Relaxed point defects in Y2MoO6 (C2/c)

Each is one defect in a periodic cell, named by the atoms that it adds and removes. Nearby atoms may have rearranged, and its site needn't be the most stable one. Unless it was free, the lattice is the bulk crystal's, which may come from another functional.

F in place of one O atom (FMo8O47Y16, charge -1), loosely relaxed in r2SCAN:
72
Lattice="6.4942 5.5163 5.0859 -6.4942 5.5163 -5.0859 -3.3938 0 10.1535" pbc="T T T"
Y -4.358 4.277 -3.155
O -5.989 5.282 -2.165
O -3.249 6.053 -1.839
O -3.378 3.234 -1.226
Y -5.194 6.778 -0.652
O -1.519 7.899 -0.565
O -1.091 2.588 -0.464
O -1.32 5.141 0.068
Mo -2.624 3.935 0.284
O -6.816 5.716 0.374
O -4.084 4.908 0.702
Y -0.439 1.197 1.247
Y -0.398 6.991 1.296
O -4.162 7.732 1.316
O -2.346 3.06 1.845
Y -6.084 4.234 1.905
Mo 2.055 3.669 2.121
O -1.889 8.411 2.146
F 0.512 5.081 2.407
O -2.135 5.836 2.604
Mo -3.46 7.029 2.84
O 0.242 2.563 2.93
O -7.672 5.326 2.923
O -4.939 6.076 3.208
O 0.655 7.881 3.203
O -5.046 3.285 3.847
O 2.533 3.263 3.841
Y -1.234 3.972 3.792
Y -1.285 9.846 3.807
O 2.375 6.067 4.429
Y -6.987 6.835 4.443
O -3.232 7.906 4.399
O -2.723 2.597 4.624
O 5.115 5.28 4.677
Mo 0.925 7.058 4.789
O -0.382 5.848 4.985
O -3.02 5.16 5.116
Mo -4.363 4.008 5.369
O -8.545 5.717 5.442
O -0.678 8.429 5.498
O -0.162 3.092 5.742
Y 3.531 4.215 5.721
O -5.787 5.056 5.728
Y -2.118 1.187 6.311
Y -2.162 7.001 6.336
O 1.595 7.74 6.353
O -6.228 7.954 6.597
O -4.072 3.131 6.912
O 1.54 4.907 6.963
O 4.274 5.721 7.228
O -3.709 8.42 7.154
Mo 0.061 3.951 7.317
O -1.225 5.174 7.531
O -3.897 5.91 7.655
O -1.508 2.611 7.969
Mo -5.191 7.149 7.993
Y 2.679 6.805 8.232
O -1.107 7.965 8.278
Y -3.01 4.045 8.85
O 0.733 3.277 8.89
Y -2.965 9.854 8.878
O 0.677 6.131 9.436
O 3.406 5.308 9.762
Mo -0.782 7.107 9.847
O -2.079 5.903 10.084
O -2.362 8.453 10.592
O -1.96 3.088 10.651
Y 1.765 4.303 10.785
O -0.039 7.852 11.339
O -0.081 5.039 11.985
O 2.607 5.747 12.311
Y 0.929 6.747 13.283

F in place of one O atom (FMo8O47Y16, atomic moments summing to 0.9 μB), loosely relaxed in r2SCAN:
72
Lattice="6.4942 5.5163 5.0859 -6.4942 5.5163 -5.0859 -3.3938 0 10.1535" pbc="T T T"
Y -4.375 4.249 -3.158
O -5.968 5.296 -2.147
O -3.222 6.074 -1.844
O -3.35 3.25 -1.226
Y -5.213 6.783 -0.616
O -1.49 7.878 -0.596
O -1.072 2.585 -0.454
O -1.314 5.139 0.079
Mo -2.614 3.932 0.298
O -6.816 5.714 0.388
O -4.064 4.919 0.698
Y -0.428 1.195 1.255
Y -0.39 6.99 1.305
O -4.151 7.739 1.329
O -2.335 3.051 1.852
Y -6.08 4.237 1.915
Mo 2.053 3.699 2.146
O -1.87 8.411 2.138
F 0.535 5.097 2.42
O -2.132 5.836 2.614
Mo -3.453 7.03 2.847
O 0.263 2.575 2.941
O -7.665 5.33 2.93
O -4.924 6.075 3.221
O 0.675 7.899 3.22
O 2.567 3.247 3.837
Y -1.228 3.969 3.799
Y -1.274 9.847 3.813
O -5.036 3.286 3.857
O 2.381 6.071 4.424
Y -6.976 6.834 4.442
O -3.219 7.922 4.395
O -2.715 2.607 4.631
O 5.12 5.279 4.681
Mo 0.94 7.055 4.79
O -0.36 5.848 4.984
O -3.021 5.174 5.136
Mo -4.353 4.014 5.372
O -8.529 5.712 5.455
O -0.67 8.424 5.507
O -0.149 3.09 5.749
Y 3.542 4.223 5.734
O -5.774 5.049 5.749
Y -2.116 1.192 6.321
Y -2.142 7.016 6.334
O 1.614 7.759 6.333
O -6.182 7.963 6.582
O -4.072 3.13 6.909
O 1.543 4.924 6.956
O 4.288 5.717 7.235
O -3.726 8.404 7.163
Mo 0.071 3.963 7.318
O -1.221 5.181 7.529
O -3.916 5.901 7.679
O -1.504 2.616 7.98
Mo -5.187 7.121 7.98
Y 2.696 6.812 8.233
O -1.102 7.975 8.29
O 0.745 3.282 8.878
Y -2.987 4.023 8.87
Y -2.956 9.861 8.883
O 0.679 6.132 9.427
O 3.417 5.317 9.761
Mo -0.776 7.095 9.846
O -2.07 5.894 10.083
O -2.365 8.445 10.592
O -1.931 3.08 10.682
Y 1.781 4.308 10.772
O -0.046 7.835 11.339
O -0.083 5.04 11.98
O 2.611 5.737 12.31
Y 0.952 6.753 13.286

F in place of one O atom (FMo20O119Y40, charge +1), loosely relaxed in r2SCAN:
180
Lattice="9.888 -5.5163 -5.0676 -4.7972 -5.5163 -10.1627 3.3938 11.0327 -10.1535" pbc="T T T"
O 6.234 0.21 -23.237
Y 4.649 1.281 -22.215
Y 7.206 -1.197 -21.575
O 3.433 3.258 -21.513
Y 9.747 1.273 -20.927
O 5.415 -0.209 -20.706
O 5.724 2.606 -20.717
Mo 4.126 3.97 -19.985
O 7.834 -2.606 -19.884
O 8.162 0.19 -19.928
Y 3.835 -1.296 -19.687
O 8.298 3.078 -19.62
O 2.642 4.928 -19.615
O 1.913 2.225 -19.059
Y 6.362 -4.021 -19.039
Y 6.369 1.175 -19.038
O 10.802 2.228 -18.995
O 1.838 -0.581 -18.457
Y 8.895 -1.297 -18.375
O 4.403 3.095 -18.435
Y 0.736 4.151 -18.275
O 4.901 -2.609 -18.186
O 4.578 0.199 -18.166
Mo 8.569 3.957 -18.067
O 7.277 5.163 -17.824
O 4.605 -5.178 -17.695
O 4.595 5.848 -17.698
Mo 3.306 -3.975 -17.455
O 7.315 -0.21 -17.372
O -0.892 5.32 -17.444
O 6.978 2.592 -17.341
O 7.457 -3.097 -17.085
O 10.043 0.56 -17.069
Y 2.991 1.258 -17.145
O -0.722 2.434 -17.096
O 1.846 6.065 -17.091
Y 5.517 -7.022 -16.497
O 1.076 -2.256 -16.538
Y 5.524 -1.198 -16.496
O 9.27 3.256 -16.538
Y 5.52 4.007 -16.489
O 1.765 3.233 -16.436
O 3.581 -3.1 -15.9
O 0.986 0.56 -15.918
Y 8.045 1.275 -15.832
O 4.056 -8.443 -15.659
O 3.731 -0.219 -15.624
O 4.048 2.592 -15.639
O 11.966 5.31 -15.584
Mo 7.727 -3.974 -15.529
Mo -0.462 1.544 -15.536
O 6.432 -5.184 -15.291
O -1.758 0.343 -15.3
O 6.432 5.86 -15.291
O 3.754 -5.876 -15.158
O 3.76 5.156 -15.157
Mo 2.45 -7.069 -14.92
Mo 2.472 3.949 -14.905
O 6.136 -2.613 -14.8
O 6.464 0.193 -14.826
O -1.583 -2.423 -14.558
Y 2.144 -1.293 -14.616
Y 10.327 4.227 -14.612
O 1.009 4.924 -14.551
O 6.602 -7.989 -14.541
O 1 -6.1 -14.523
O 9.198 -0.577 -14.53
O 6.603 3.08 -14.544
Y 4.674 -4.029 -13.956
O 8.422 -3.28 -13.996
O 0.229 2.234 -14.003
Y 4.675 6.994 -13.967
Y 4.555 -9.787 -13.91
O 0.917 -3.268 -13.911
Y 4.676 1.174 -13.95
O 9.112 2.248 -13.91
O 2.748 -7.97 -13.375
O 0.144 -0.569 -13.388
O 2.731 3.084 -13.351
O 8.323 4.938 -13.373
Y 7.204 -1.291 -13.296
O 3.199 -2.616 -13.1
O 2.878 0.195 -13.085
O 11.4 2.925 -13.114
O 3.198 8.419 -13.149
Mo 6.875 -7.081 -13.001
Mo -1.308 -1.543 -13.013
Mo 6.874 3.957 -12.988
O 5.578 -5.881 -12.761
O -2.611 -0.353 -12.769
O 5.579 5.164 -12.745
O 2.904 -5.183 -12.621
O 11.108 0.356 -12.616
O 2.903 5.854 -12.633
Mo 1.624 -3.965 -12.384
Mo 9.801 1.549 -12.377
Mo 1.602 7.049 -12.395
O -2.889 -2.923 -12.27
O 5.618 -0.212 -12.281
O 5.283 2.595 -12.258
O 5.265 -8.438 -12.243
Y 1.295 1.278 -12.068
O 0.15 -4.939 -12.004
O 5.756 -3.099 -12.002
O 8.353 0.568 -11.992
O 5.728 7.954 -12.007
O -0.598 -2.249 -11.478
O 7.572 3.262 -11.457
Y 3.775 9.764 -11.482
Y 3.808 -7.016 -11.402
O 8.263 -2.254 -11.365
Y 3.827 -1.19 -11.41
O 0.073 3.264 -11.377
Y 3.823 4.017 -11.406
O 1.905 7.95 -10.854
O 7.476 -4.956 -10.836
Y -1.739 -4.177 -10.817
O 1.886 -3.1 -10.824
O -0.708 0.564 -10.845
Y 6.353 1.278 -10.753
O 10.079 2.429 -10.826
O 7.465 6.093 -10.835
O 2.359 2.598 -10.567
O 2.033 -0.211 -10.545
Mo 6.025 7.083 -10.451
Mo 6.025 -3.974 -10.447
O 4.723 -5.175 -10.212
O 4.716 5.9 -10.213
O 2.027 -5.861 -10.076
O 10.249 -0.356 -10.074
O 2.061 5.172 -10.083
Mo 8.955 -1.562 -9.831
Mo 0.766 3.965 -9.845
F -3.41 -5.246 -9.726
O 4.436 -2.607 -9.716
O 4.766 0.202 -9.738
O 4.448 8.504 -9.703
Y 0.448 -1.284 -9.534
O 4.908 3.094 -9.467
O 7.503 -0.585 -9.446
Y 2.975 -4.024 -8.87
O -0.774 -3.284 -8.856
O 6.723 -3.277 -8.916
Y 2.972 1.184 -8.872
Y 2.975 7.029 -8.879
O 7.409 2.24 -8.823
O 6.633 -6.102 -8.293
O 9.234 -2.446 -8.277
O -1.561 -0.59 -8.314
O 1.032 3.088 -8.289
Y 5.502 -1.284 -8.213
O 9.361 -5.343 -8.002
O 1.5 -2.615 -8.026
O 1.177 0.199 -8.007
Mo 5.18 3.961 -7.907
O 3.886 5.17 -7.677
Mo -0.092 -3.98 -7.313
O 3.914 -0.209 -7.19
O 3.586 2.599 -7.181
Y 7.789 -4.241 -6.996
Y -0.407 1.281 -6.996
O 4.063 -3.093 -6.918
O 6.65 0.565 -6.903
O -2.32 -2.27 -6.406
O 6.567 -2.251 -6.288
Y 2.12 -1.192 -6.337
Y 2.117 4.018 -6.349
O 0.174 -3.109 -5.758
O 5.802 -4.942 -5.748
Y 4.646 1.28 -5.673
O 0.327 -0.216 -5.469
O 0.664 2.592 -5.494
Mo 4.338 -3.971 -5.368
O 2.733 -2.603 -4.64
O 3.055 0.203 -4.632
Y -1.276 -1.29 -4.49
O 5.019 -3.264 -3.835
Y 1.249 1.189 -3.799
Y 3.781 -1.29 -3.117
O 2.197 -0.199 -2.048

F in place of one O atom (FMo8O47Y16, charge +1), loosely relaxed in HSE06:
72
Lattice="6.4942 5.5163 5.0859 -6.4942 5.5163 -5.0859 -3.3938 0 10.1535" pbc="T T T"
Y -4.361 4.14 -3.049
O -5.973 5.33 -2.203
O -3.229 6.082 -1.862
O -3.289 3.26 -1.223
O -1.486 7.936 -0.732
Y -5.246 6.807 -0.621
O -1.02 2.591 -0.432
O -1.332 5.155 0.078
Mo -2.613 3.964 0.306
O -6.825 5.71 0.398
O -4.061 4.902 0.678
Y -0.53 1.244 1.321
Y -0.404 7.03 1.271
O -4.131 7.753 1.285
O -2.325 3.07 1.832
Y -6.105 4.226 1.93
O -1.868 8.434 2.1
Mo 1.787 3.958 2.237
O 0.505 5.153 2.453
O -2.181 5.872 2.603
Mo -3.459 7.072 2.814
O 0.17 2.596 2.989
O -7.682 5.32 2.998
O -4.924 6.124 3.193
O 0.7 7.951 3.241
O 2.466 3.263 3.758
Y -1.277 4.021 3.82
Y -1.275 9.844 3.807
O -5.02 3.273 3.859
O 2.393 6.104 4.413
Y -6.832 6.858 4.386
O -3.199 7.942 4.351
O -2.74 2.605 4.654
O 5.186 5.311 4.715
Mo 0.949 7.065 4.785
O -0.345 5.879 4.994
O -3.068 5.167 5.146
Mo -4.346 3.97 5.382
F -8.492 5.783 5.498
O -0.659 8.437 5.502
Y 3.555 4.227 5.694
O -0.18 3.099 5.775
O -5.818 4.907 5.754
Y -2.131 1.189 6.343
Y -2.112 7.011 6.323
O 1.607 7.751 6.315
O -5.848 7.726 6.366
O -4.069 3.095 6.917
O 1.524 4.927 6.937
O -3.578 8.422 7.147
O 4.25 5.724 7.227
Mo 0.082 3.976 7.304
O -1.211 5.16 7.525
O -3.896 5.862 7.681
Mo -5.184 7.043 7.9
O -1.5 2.597 8.045
Y 2.673 6.805 8.258
O -1.056 7.956 8.317
O 0.772 3.278 8.837
Y -3.005 9.766 8.81
Y -2.962 4.012 8.885
O 0.666 6.114 9.469
O 3.429 5.319 9.764
Mo -0.763 7.081 9.855
O -2.062 5.906 10.07
O -2.344 8.502 10.6
Y 1.843 4.23 10.756
O -1.878 3.063 10.861
O -0.1 7.725 11.409
O -0.164 4.907 12.006
O 2.582 5.693 12.3
Y 1.017 6.784 13.32

F in place of one O atom (FMo8O47Y16, atomic moments summing to 0.9 μB), loosely relaxed in HSE06:
72
Lattice="6.4942 5.5163 5.0859 -6.4942 5.5163 -5.0859 -3.3938 0 10.1535" pbc="T T T"
Y -4.347 4.132 -3.066
O -5.973 5.321 -2.202
O -3.234 6.102 -1.869
O -3.292 3.263 -1.212
O -1.486 7.953 -0.75
Y -5.247 6.792 -0.626
O -1.015 2.611 -0.416
O -1.358 5.173 0.076
Mo -2.616 3.964 0.315
O -6.816 5.702 0.409
O -4.075 4.886 0.689
Y -0.347 7.02 1.235
Y -0.543 1.237 1.326
O -4.119 7.732 1.265
O -2.328 3.072 1.842
Y -6.138 4.188 1.944
O -1.863 8.423 2.092
Mo 1.786 3.966 2.249
O 0.492 5.15 2.474
O -2.175 5.854 2.605
Mo -3.445 7.061 2.803
O 0.155 2.588 3.002
O -7.683 5.329 3.004
O -4.915 6.112 3.185
O 0.711 7.938 3.236
O 2.452 3.262 3.773
Y -1.288 4.011 3.824
Y -1.271 9.839 3.798
O -5.058 3.252 3.886
O -3.186 7.931 4.335
O 2.397 6.104 4.416
Y -6.823 6.856 4.382
O -2.761 2.601 4.665
O 5.195 5.314 4.717
Mo 0.947 7.057 4.785
O -0.347 5.871 4.994
O -3.074 5.159 5.15
Mo -4.351 3.965 5.398
F -8.479 5.82 5.513
O -0.651 8.43 5.471
Y 3.571 4.217 5.689
O -0.196 3.083 5.783
O -5.821 4.915 5.755
Y -2.11 7.031 6.345
O -5.868 7.743 6.347
O 1.6 7.736 6.322
Y -2.12 1.184 6.351
O -4.058 3.116 6.936
O 1.528 4.902 6.905
O -3.615 8.436 7.125
O 4.234 5.714 7.23
Mo 0.081 3.973 7.304
O -1.216 5.151 7.512
O -3.91 5.873 7.666
Mo -5.189 7.064 7.88
O -1.503 2.607 8.065
O -1.089 7.96 8.22
Y 2.624 6.775 8.294
O 0.797 3.245 8.808
Y -3.001 9.751 8.792
Y -2.93 4.074 8.935
O 0.756 6.054 9.468
O 3.461 5.305 9.778
Mo -0.724 7.142 9.837
O -2.127 5.942 10.057
O -2.367 8.564 10.61
Y 1.803 4.29 10.721
O -1.882 3.076 10.878
O -0.076 7.715 11.461
O -0.165 4.91 12.039
O 2.584 5.714 12.296
Y 1.028 6.809 13.317

Sn in place of one Y atom (Mo8O48SnY15, charge +1), loosely relaxed in r2SCAN:
72
Lattice="6.4942 5.5163 5.0859 -6.4942 5.5163 -5.0859 -3.3938 0 10.1535" pbc="T T T"
Y -4.362 4.211 -3.133
O -6.037 5.299 -2.222
O -3.257 6.086 -1.862
O -3.205 3.261 -1.222
Y -5.269 6.791 -0.657
O -1.555 7.953 -0.69
O -0.968 2.473 -0.191
O -1.329 5.138 0.093
Mo -2.663 3.991 0.354
O -6.835 5.699 0.38
O -4.132 4.97 0.625
Sn -0.423 1.052 1.265
Y -0.425 7.039 1.268
O -4.177 7.754 1.284
O -2.498 3.18 1.943
Y -6.091 4.226 1.934
O -1.899 8.467 2.099
Mo 1.813 3.99 2.181
O 0.479 5.137 2.442
O -2.187 5.887 2.6
O 0.113 2.471 2.727
Mo -3.497 7.077 2.835
O -7.662 5.313 2.969
O -4.936 6.088 3.216
O 0.703 7.954 3.225
O 2.353 3.261 3.757
Y -1.288 3.995 3.777
Y -1.291 9.814 3.828
O -5.044 3.255 3.885
O 2.407 6.087 4.395
O -3.204 7.952 4.39
Y -6.935 6.842 4.456
O -2.752 2.603 4.691
O 5.185 5.299 4.758
Mo 0.938 7.052 4.773
O -0.362 5.85 4.982
O -3.056 5.155 5.152
Mo -4.344 3.953 5.417
O -8.593 5.843 5.509
O -0.657 8.416 5.503
O -0.156 3.092 5.69
Y 3.51 4.21 5.667
O -5.812 4.935 5.77
Y -2.123 1.173 6.346
Y -2.122 6.998 6.344
O 1.627 7.763 6.298
O -5.872 7.765 6.39
O 1.569 4.934 6.919
O -4.087 3.092 6.999
O 4.351 5.844 7.179
O -3.587 8.415 7.187
Mo 0.1 3.953 7.272
O -1.188 5.156 7.537
O -3.882 5.85 7.705
Mo -5.183 7.053 7.915
O -1.492 2.605 7.996
Y 2.687 6.841 8.232
O -1.041 7.952 8.298
O 0.799 3.255 8.804
Y -2.957 3.994 8.912
Y -2.953 9.818 8.861
O 0.691 6.088 9.472
O 3.42 5.314 9.719
Mo -0.748 7.077 9.854
O -2.057 5.888 10.087
O -2.345 8.468 10.589
O -1.746 3.181 10.746
Y 1.847 4.226 10.755
O -0.068 7.753 11.406
O -0.112 4.969 12.063
O 2.589 5.698 12.307
Y 1.027 6.791 13.345

Sn in place of one Y atom (Mo8O48SnY15, charge -1), loosely relaxed in r2SCAN:
72
Lattice="6.4942 5.5163 5.0859 -6.4942 5.5163 -5.0859 -3.3938 0 10.1535" pbc="T T T"
Y -4.38 4.211 -3.151
O -6.011 5.272 -2.154
O -3.133 5.962 -1.966
O -3.339 3.233 -1.212
Sn -5.313 6.7 -0.668
O -1.535 7.883 -0.651
O -1.029 2.561 -0.444
O -1.331 5.13 0.08
Mo -2.622 3.918 0.319
O -6.865 5.708 0.373
O -4.067 4.838 0.789
Y -0.446 1.181 1.27
Y -0.448 6.984 1.277
O -4.253 7.947 1.568
O -2.29 3.028 1.875
Y -6.087 4.233 1.939
O -1.849 8.431 2.115
Mo 1.796 3.968 2.22
O 0.489 5.176 2.503
O -2.195 5.885 2.599
O -7.678 5.321 2.934
Mo -3.518 7.073 2.925
O 0.23 2.604 2.958
O 0.679 7.932 3.235
O -4.959 6.068 3.287
O 2.591 3.319 3.675
O -5.002 3.272 3.827
Y -1.257 4.033 3.797
Y -1.325 9.811 3.822
O 2.396 6.065 4.411
Y -6.956 6.823 4.483
O -3.193 7.964 4.46
O -2.727 2.607 4.645
O 5.124 5.285 4.69
Mo 0.947 7.056 4.783
O -0.37 5.876 5.021
O -3.014 5.179 5.138
Mo -4.312 3.969 5.365
O -8.526 5.71 5.49
O -0.644 8.433 5.523
Y 3.542 4.193 5.705
O -5.777 4.917 5.741
O -0.252 3.15 5.79
O 1.644 7.76 6.311
Y -2.133 1.209 6.355
Y -2.111 7.01 6.381
O -5.851 7.766 6.375
O -4.046 3.082 6.913
O 1.532 5.004 6.943
O 4.267 5.694 7.222
O -3.574 8.444 7.211
Mo 0.111 3.986 7.332
O -1.191 5.182 7.585
O -3.817 5.867 7.684
Mo -5.161 7.05 7.908
O -1.517 2.592 8.05
Y 2.699 6.806 8.231
O -1.033 7.955 8.322
O 0.749 3.297 8.897
Y -2.971 4.01 8.886
Y -2.957 9.837 8.9
O 0.701 6.125 9.466
O 3.405 5.317 9.768
Mo -0.77 7.06 9.87
O -2.073 5.86 10.089
O -2.359 8.418 10.591
O -1.85 3.076 10.806
Y 1.823 4.238 10.796
O -0.071 7.768 11.396
O -0.164 5.002 11.931
O 2.584 5.724 12.316
Y 0.974 6.771 13.313

Sn in place of one Y atom (Mo8O48SnY15, atomic moments summing to 0.9 μB), loosely relaxed in r2SCAN:
72
Lattice="6.4942 5.5163 5.0859 -6.4942 5.5163 -5.0859 -3.3938 0 10.1535" pbc="T T T"
Y -4.359 4.206 -3.163
O -5.949 5.29 -2.113
O -3.242 6.051 -1.858
O -3.341 3.242 -1.213
Sn -5.299 6.708 -0.714
O -1.513 7.928 -0.659
O -1.035 2.58 -0.432
O -1.334 5.153 0.071
Mo -2.631 3.947 0.313
O -6.763 5.801 0.377
O -4.082 4.906 0.725
Y -0.433 1.189 1.253
Y -0.435 6.991 1.274
O -4.214 7.785 1.34
O -2.303 3.071 1.874
Y -6.059 4.24 1.939
O -1.879 8.433 2.105
Mo 1.819 3.957 2.245
O 0.469 5.106 2.497
O -2.193 5.873 2.602
Mo -3.51 7.067 2.848
O -7.67 5.319 2.909
O 0.195 2.51 3.075
O 0.658 7.931 3.222
O -4.95 6.075 3.253
O 2.509 3.221 3.745
O -5.014 3.274 3.842
Y -1.276 4.029 3.83
Y -1.298 9.806 3.803
O 2.379 6.059 4.383
O -3.198 7.961 4.394
Y -6.942 6.802 4.47
O -2.746 2.605 4.659
O 5.126 5.302 4.688
Mo 0.95 7.068 4.779
O -0.366 5.891 5.027
O -3.02 5.171 5.153
Mo -4.319 3.967 5.38
O -8.524 5.7 5.479
O -0.646 8.466 5.524
Y 3.541 4.205 5.695
O -0.256 3.152 5.811
O -5.783 4.932 5.768
O 1.656 7.766 6.304
Y -2.12 1.226 6.369
Y -2.121 7.027 6.361
O -5.891 7.781 6.399
O -4.048 3.086 6.932
O 1.552 4.961 6.947
O 4.291 5.701 7.227
O -3.583 8.439 7.193
Mo 0.091 3.998 7.344
O -1.207 5.199 7.594
O -3.878 5.871 7.691
Mo -5.196 7.07 7.927
O -1.523 2.608 8.083
Y 2.71 6.798 8.235
O -1.03 7.944 8.314
O 0.78 3.266 8.867
Y -2.985 4.03 8.893
Y -2.963 9.837 8.886
O 0.709 6.098 9.479
O 3.462 5.318 9.779
Mo -0.762 7.055 9.86
O -2.052 5.845 10.117
O -2.346 8.413 10.585
Y 1.86 4.231 10.775
O -1.914 3.05 10.88
O -0.059 7.759 11.389
O -0.147 4.957 11.995
O 2.589 5.727 12.302
Y 0.997 6.79 13.311

Sn in place of one Y atom (Mo8O48SnY15, charge +1), loosely relaxed in HSE06:
72
Lattice="6.4942 5.5163 5.0859 -6.4942 5.5163 -5.0859 -3.3938 0 10.1535" pbc="T T T"
Y -4.36 4.203 -3.136
O -6.031 5.299 -2.224
O -3.241 6.101 -1.878
O -3.176 3.265 -1.219
Y -5.269 6.789 -0.657
O -1.558 7.949 -0.715
O -0.954 2.462 -0.204
O -1.334 5.126 0.103
Mo -2.66 3.991 0.351
O -6.83 5.699 0.379
O -4.117 4.953 0.609
Sn -0.429 1.053 1.271
Y -0.425 7.046 1.267
O -4.148 7.747 1.282
O -2.501 3.188 1.922
Y -6.095 4.226 1.929
O -1.887 8.477 2.094
Mo 1.81 3.992 2.184
O 0.484 5.127 2.431
O -2.189 5.899 2.609
O 0.106 2.463 2.739
Mo -3.491 7.073 2.826
O -7.663 5.319 2.969
O -4.92 6.104 3.203
O 0.704 7.95 3.25
O 2.325 3.264 3.755
Y -1.293 3.989 3.772
Y -1.291 9.82 3.833
O -5.016 3.264 3.886
O 2.39 6.101 4.412
O -3.207 7.947 4.365
Y -6.936 6.846 4.453
O -2.741 2.601 4.684
O 5.184 5.301 4.756
Mo 0.934 7.052 4.782
O -0.357 5.861 4.971
O -3.062 5.146 5.164
Mo -4.339 3.956 5.412
O -8.597 5.84 5.509
O -0.668 8.424 5.509
O -0.155 3.1 5.71
Y 3.513 4.205 5.672
O -5.798 4.917 5.758
Y -2.122 1.173 6.34
Y -2.122 7.006 6.345
O 1.597 7.752 6.305
O -5.844 7.754 6.386
O 1.554 4.917 6.931
O -4.089 3.098 6.978
O 4.348 5.838 7.179
O -3.578 8.423 7.179
Mo 0.095 3.955 7.277
O -1.182 5.145 7.524
O -3.887 5.861 7.717
Mo -5.178 7.051 7.907
O -1.504 2.598 8.004
Y 2.696 6.846 8.237
O -1.036 7.948 8.323
O 0.772 3.263 8.803
Y -2.952 3.993 8.915
Y -2.953 9.813 8.856
O 0.676 6.105 9.485
O 3.415 5.316 9.721
Mo -0.754 7.073 9.86
O -2.055 5.899 10.08
O -2.356 8.477 10.596
O -1.745 3.186 10.766
Y 1.85 4.225 10.76
O -0.097 7.745 11.406
O -0.127 4.953 12.078
O 2.588 5.699 12.312
Y 1.02 6.79 13.346

Sn in place of one Y atom (Mo8O48SnY15, atomic moments summing to 0.9 μB), loosely relaxed in HSE06:
72
Lattice="6.4942 5.5163 5.0859 -6.4942 5.5163 -5.0859 -3.3938 0 10.1535" pbc="T T T"
Y -4.362 4.206 -3.139
O -6.037 5.283 -2.225
O -3.246 6.092 -1.88
O -3.18 3.244 -1.238
Y -5.258 6.809 -0.681
O -1.549 7.923 -0.696
O -0.977 2.446 -0.206
O -1.346 5.114 0.086
Mo -2.662 3.972 0.332
O -6.828 5.71 0.372
O -4.123 4.935 0.591
Sn -0.436 1.043 1.26
Y -0.391 6.985 1.32
O -4.162 7.74 1.298
O -2.506 3.178 1.909
Y -6.097 4.239 1.928
O -1.888 8.453 2.107
Mo 1.839 3.934 2.175
O 0.417 5.103 2.435
O -2.216 5.883 2.605
O 0.08 2.424 2.737
Mo -3.498 7.072 2.839
O -7.656 5.326 2.975
O -4.931 6.107 3.21
O 0.708 7.957 3.267
Y -1.234 4.006 3.727
O 2.342 3.281 3.826
Y -1.305 9.819 3.833
O -5.012 3.275 3.87
O 2.389 6.106 4.441
O -3.21 7.94 4.379
Y -6.962 6.882 4.465
O -2.739 2.61 4.674
O 5.185 5.279 4.762
Mo 0.932 7.046 4.789
O -0.375 5.875 4.988
O -3.058 5.156 5.167
Mo -4.329 3.959 5.403
O -8.599 5.834 5.511
O -0.684 8.438 5.519
O -0.151 3.112 5.7
Y 3.509 4.174 5.661
O -5.79 4.921 5.753
Y -2.116 1.183 6.33
Y -2.131 7.014 6.35
O 1.58 7.754 6.317
O -5.859 7.756 6.4
O 1.554 4.916 6.927
O -4.081 3.101 6.966
O 4.346 5.828 7.181
O -3.592 8.426 7.193
Mo 0.093 3.958 7.273
O -1.18 5.152 7.525
O -3.889 5.865 7.72
Mo -5.181 7.051 7.921
O -1.494 2.605 7.971
Y 2.699 6.849 8.239
O -1.047 7.962 8.326
O 0.777 3.27 8.8
Y -2.947 3.977 8.936
Y -2.942 9.816 8.864
O 0.676 6.12 9.464
O 3.401 5.32 9.728
Mo -0.755 7.079 9.861
O -2.067 5.921 10.065
O -2.365 8.472 10.613
O -1.727 3.21 10.667
Y 1.799 4.253 10.805
O -0.082 7.775 11.386
O -0.03 4.983 12.087
O 2.628 5.714 12.329
Y 0.987 6.733 13.312

Sn in place of one Y atom (Mo8O48SnY15, charge -1), loosely relaxed in HSE06:
72
Lattice="6.4942 5.5163 5.0859 -6.4942 5.5163 -5.0859 -3.3938 0 10.1535" pbc="T T T"
Y -4.395 4.198 -3.138
O -5.976 5.3 -2.134
O -3.199 6.043 -1.888
O -3.509 3.176 -1.171
O -1.457 7.913 -0.692
O -1.19 2.746 -0.556
Y -5.169 6.768 -0.611
O -1.342 5.195 0.085
Mo -2.604 3.94 0.252
O -6.83 5.762 0.372
O -4.09 4.951 0.626
Sn -0.429 1.1 1.273
Y -0.431 6.998 1.271
O -4.175 7.773 1.314
O -2.385 3.132 1.822
Y -6.052 4.28 1.875
O -1.896 8.423 2.101
Mo 1.744 3.938 2.289
O 0.483 5.195 2.457
O -2.199 5.884 2.628
Mo -3.475 7.084 2.835
O -7.659 5.336 2.91
O 0.329 2.743 3.094
O -4.927 6.139 3.221
O 0.596 7.914 3.231
O 2.643 3.179 3.718
O -4.98 3.303 3.817
Y -1.262 4.053 3.799
Y -1.303 9.857 3.812
O 2.34 6.045 4.432
O -3.208 7.96 4.365
Y -6.953 6.812 4.46
O -2.703 2.615 4.617
O 5.113 5.298 4.675
Mo 0.938 7.077 4.775
O -0.363 5.91 5.017
O -3.024 5.192 5.145
Mo -4.313 3.995 5.347
O -8.487 5.656 5.461
O -0.677 8.477 5.516
Y 3.533 4.197 5.682
O -5.762 4.931 5.733
O -0.217 3.125 5.824
Y -2.129 1.215 6.346
Y -2.126 7.064 6.348
O 1.567 7.738 6.331
O -5.821 7.738 6.367
O -4.036 3.124 6.869
O 1.508 4.93 6.963
O 4.232 5.656 7.236
O -3.577 8.476 7.181
Mo 0.059 3.994 7.349
O -1.227 5.192 7.551
O -3.889 5.906 7.678
Mo -5.191 7.074 7.92
O -1.548 2.615 8.075
Y 2.698 6.811 8.237
O -1.046 7.962 8.332
O 0.725 3.304 8.88
Y -2.992 4.053 8.897
Y -2.952 9.856 8.886
O 0.672 6.14 9.477
O 3.403 5.335 9.786
Mo -0.78 7.085 9.862
O -2.055 5.885 10.067
O -2.359 8.423 10.596
Y 1.798 4.28 10.822
O -1.868 3.133 10.87
O -0.082 7.772 11.385
O -0.163 4.949 12.071
O 2.575 5.762 12.325
Y 0.913 6.766 13.308
